Relaxed surfaces of BiBHf7Si7O32 (P-42m)

Miller indices refer to the conventional cell with roughly a = 9.3 Å, c = 5.9 Å. A slab's termination, or an adsorbate's site, needn't be the most stable one. Unless it was free, the lattice is the bulk crystal's, which may come from another functional.

A (110) slab (2 B, 2 Bi, 14 Hf, 64 O and 14 Si atoms), relaxed in r2SCAN+rVV10 with the first 40 atoms held:
96
Lattice="5.9288 0 0 0 13.1199 0 0 0 27.2754" pbc="T T F"
Bi 0 0 11.993
B 2.964 0 11.993
O 1.982 1.147 11.993
O 5.58 2.102 11.993
Hf 1.535 3.238 11.993
Si 4.459 3.287 11.993
O 5.528 4.489 11.993
O 1.901 5.338 11.993
Hf 0 6.56 11.993
Si 2.964 6.56 11.993
O 1.901 7.782 11.993
O 5.528 8.631 11.993
Si 4.459 9.833 11.993
Hf 1.535 9.882 11.993
O 5.58 11.018 11.993
O 1.982 11.973 11.993
O 3.947 0 13.14
O 3.397 3.271 13.209
O 4.028 6.56 13.215
O 3.397 9.849 13.209
O 0.348 0 14.095
O 1.076 3.277 14.06
O 0.401 6.56 14.064
O 1.076 9.842 14.06
Hf 4.394 0 15.231
Si 1.47 0 15.28
O 2.532 1.216 15.265
O 4.853 2.067 15.271
Si 0 3.28 15.273
Hf 2.964 3.28 15.273
O 4.853 4.493 15.276
O 2.532 5.344 15.282
Si 1.47 6.56 15.266
Hf 4.394 6.56 15.315
O 2.532 7.776 15.282
O 4.853 8.627 15.276
Si 0 9.84 15.273
Hf 2.964 9.84 15.273
O 4.853 11.053 15.271
O 2.532 11.904 15.265
O 1.222 3.273 7.53
O 0.229 6.56 7.522
O 1.222 9.847 7.53
O 0.173 0 7.556
Si 1.401 0 8.577
O 2.538 1.183 8.59
O 4.791 2.096 8.602
Si 0.024 3.269 8.598
O 4.819 4.461 8.593
O 2.579 5.378 8.576
Si 1.433 6.56 8.582
O 2.579 7.742 8.576
O 4.819 8.659 8.593
Si 0.024 9.851 8.598
O 4.791 11.024 8.602
O 2.538 11.937 8.59
Hf 4.402 0 8.826
Hf 2.891 3.287 8.755
Hf 4.501 6.56 8.756
Hf 2.891 9.833 8.755
O 0.372 0 9.903
O 1.021 3.272 9.935
O 0.463 6.56 9.929
O 1.021 9.848 9.935
O 3.95 0 10.841
O 3.378 3.275 10.78
O 4.054 6.56 10.782
O 3.378 9.845 10.78
O 0.381 0 16.475
O 1.088 3.277 16.487
O 0.344 6.56 16.463
O 1.088 9.843 16.487
O 3.979 0 17.31
O 3.452 3.283 17.341
O 3.89 6.56 17.34
O 3.452 9.836 17.341
Hf 5.88 0 18.492
Hf 1.579 3.313 18.51
B 2.957 6.56 18.535
Hf 1.579 9.807 18.51
O 1.939 5.419 18.575
Bi 5.825 6.56 18.552
O 1.939 7.701 18.575
Si 3.007 0 18.655
O 1.869 1.189 18.661
O 5.555 2.094 18.683
Si 4.406 3.26 18.695
Si 4.406 9.86 18.695
O 5.555 11.026 18.683
O 1.869 11.931 18.661
O 5.603 4.411 18.755
O 5.603 8.709 18.755
O 3.954 6.56 19.637
O 4.212 0 19.718
O 3.211 3.281 19.759
O 3.211 9.839 19.759

A (110) slab (2 B, 2 Bi, 14 Hf, 64 O and 14 Si atoms), relaxed in r2SCAN+rVV10 with the first 41 atoms held:
96
Lattice="5.9288 0 0 0 13.1199 0 0 0 28.1953" pbc="T T F"
Si 1.47 0 11.995
Hf 4.394 0 12.044
O 2.532 1.216 12.011
O 4.853 2.067 12.005
Si 0 3.28 12.002
Hf 2.964 3.28 12.002
O 4.853 4.493 12
O 2.532 5.344 11.993
Si 1.47 6.56 12.009
Hf 4.394 6.56 11.96
O 2.532 7.776 11.993
O 4.853 8.627 12
Si 0 9.84 12.002
Hf 2.964 9.84 12.002
O 4.853 11.053 12.005
O 2.532 11.904 12.011
O 0.348 0 13.18
O 1.076 3.277 13.215
O 0.401 6.56 13.211
O 1.076 9.842 13.215
O 3.947 0 14.135
O 3.397 3.271 14.066
O 4.028 6.56 14.06
O 3.397 9.849 14.066
Bi 0 0 15.282
B 2.964 0 15.282
O 1.982 1.147 15.282
O 5.58 2.102 15.282
Hf 1.535 3.238 15.282
Si 4.459 3.287 15.282
O 5.528 4.489 15.282
O 1.901 5.338 15.282
Hf 0 6.56 15.282
Si 2.964 6.56 15.282
O 1.901 7.782 15.282
O 5.528 8.631 15.282
Si 4.459 9.833 15.282
Hf 1.535 9.882 15.282
O 5.58 11.018 15.282
O 1.982 11.973 15.282
O 3.947 0 16.429
O 3.188 3.286 7.529
O 3.188 9.834 7.529
O 4.185 0 7.55
O 5.602 4.335 8.457
O 5.602 8.785 8.457
Si 3.003 0 8.627
O 1.863 1.187 8.625
O 5.527 2.033 8.621
Si 4.403 3.222 8.584
Bi 0.001 6.56 8.622
Si 4.403 9.898 8.584
O 5.527 11.087 8.621
O 1.863 11.933 8.625
Hf 5.865 0 8.793
Hf 1.554 3.271 8.781
Hf 1.554 9.849 8.781
O 2.017 5.402 8.869
O 2.017 7.718 8.869
B 2.695 6.56 9.191
O 3.456 3.243 9.945
O 3.902 6.56 9.86
O 3.456 9.877 9.945
O 3.965 0 9.974
O 0.377 0 10.806
O 1.086 3.274 10.792
O 0.345 6.56 10.804
O 1.086 9.846 10.792
O 3.378 3.268 16.489
O 4.077 6.56 16.456
O 3.378 9.852 16.489
O 1.034 3.249 17.326
O 1.034 9.871 17.326
O 0.377 0 17.37
O 0.389 6.56 17.548
Hf 4.412 0 18.45
Hf 2.91 3.266 18.513
Hf 4.379 6.56 18.538
Hf 2.91 9.854 18.513
O 4.831 4.451 18.618
O 2.589 5.363 18.626
O 2.589 7.757 18.626
O 4.831 8.669 18.618
Si 1.407 0 18.697
O 2.546 1.18 18.683
O 4.804 2.087 18.674
Si 0.032 3.27 18.658
Si 1.49 6.56 18.734
Si 0.032 9.85 18.658
O 4.804 11.033 18.674
O 2.546 11.94 18.683
O 0.183 0 19.719
O 1.234 3.29 19.724
O 1.234 9.83 19.724
O 0.822 6.56 20.231
O 5.31 6.56 20.288

A (100) slab (2 B, 2 Bi, 14 Hf, 64 O and 14 Si atoms), relaxed in r2SCAN+rVV10 with the first 48 atoms held:
96
Lattice="5.9288 0 0 0 9.2772 0 0 0 32.9573" pbc="T T F"
O 1.076 0.856 12.135
O 1.901 3.774 12.131
O 4.028 5.503 12.131
O 4.853 8.421 12.135
Si 0 0 12.995
Hf 2.964 0 12.995
Hf 0 4.639 12.995
Si 2.964 4.639 12.995
O 4.853 0.856 13.855
O 4.028 3.774 13.859
O 1.901 5.503 13.859
O 1.076 8.421 13.855
O 2.532 1.453 14.46
O 0.401 3.174 14.459
O 5.528 6.103 14.459
O 3.397 7.824 14.46
Si 1.47 2.324 15.309
Hf 4.394 2.29 15.344
Hf 1.535 6.988 15.344
Si 4.459 6.953 15.309
O 0.348 1.486 16.147
O 5.58 7.791 16.147
O 2.532 3.173 16.18
O 3.397 6.104 16.18
O 3.947 0.811 16.823
O 4.853 3.779 16.777
O 1.076 5.498 16.777
O 1.982 8.466 16.823
Bi 0 0 17.633
B 2.964 0 17.633
Si 0 4.639 17.633
Hf 2.964 4.639 17.633
O 1.982 0.811 18.444
O 3.947 8.466 18.444
O 1.076 3.779 18.49
O 4.853 5.498 18.49
O 5.58 1.486 19.119
O 3.397 3.173 19.087
O 2.532 6.104 19.087
O 0.348 7.791 19.119
Hf 1.535 2.29 19.923
Hf 4.394 6.988 19.923
Si 4.459 2.324 19.958
Si 1.47 6.953 19.958
O 3.397 1.453 20.806
O 5.528 3.174 20.808
O 0.401 6.103 20.808
O 2.532 7.824 20.806
O 3.411 0.619 7.363
O 4.638 3.983 7.399
O 1.291 5.294 7.399
O 2.517 8.658 7.363
Si 0 4.639 8.174
Bi 0 0 8.314
Hf 2.964 4.639 8.428
B 2.964 0 8.614
O 1.006 3.673 9.106
O 4.923 5.604 9.106
O 1.938 0.713 9.319
O 3.99 8.564 9.319
O 5.516 1.501 9.792
O 3.346 3.168 9.807
O 2.583 6.109 9.807
O 0.412 7.776 9.792
Hf 1.48 2.291 10.647
Hf 4.449 6.986 10.647
Si 4.437 2.328 10.678
Si 1.492 6.95 10.678
O 3.387 1.475 11.549
O 5.512 3.186 11.518
O 0.417 6.091 11.518
O 2.542 7.802 11.549
O 1.076 0.854 21.408
O 1.905 3.773 21.393
O 4.024 5.504 21.393
O 4.853 8.423 21.408
Si 2.964 4.639 22.244
Si 0 0 22.255
Hf 2.964 0 22.295
Hf 0 4.639 22.274
O 4.861 0.883 23.106
O 4.038 3.759 23.092
O 1.89 5.518 23.092
O 1.068 8.394 23.106
O 2.467 1.359 23.805
O 0.502 3.286 23.799
O 5.427 5.991 23.799
O 3.462 7.919 23.805
Hf 4.452 2.328 24.5
Hf 1.477 6.95 24.5
Si 1.485 2.327 24.758
Si 4.444 6.95 24.758
O 0.184 1.71 25.542
O 2.787 2.949 25.535
O 3.141 6.328 25.535
O 5.745 7.567 25.542
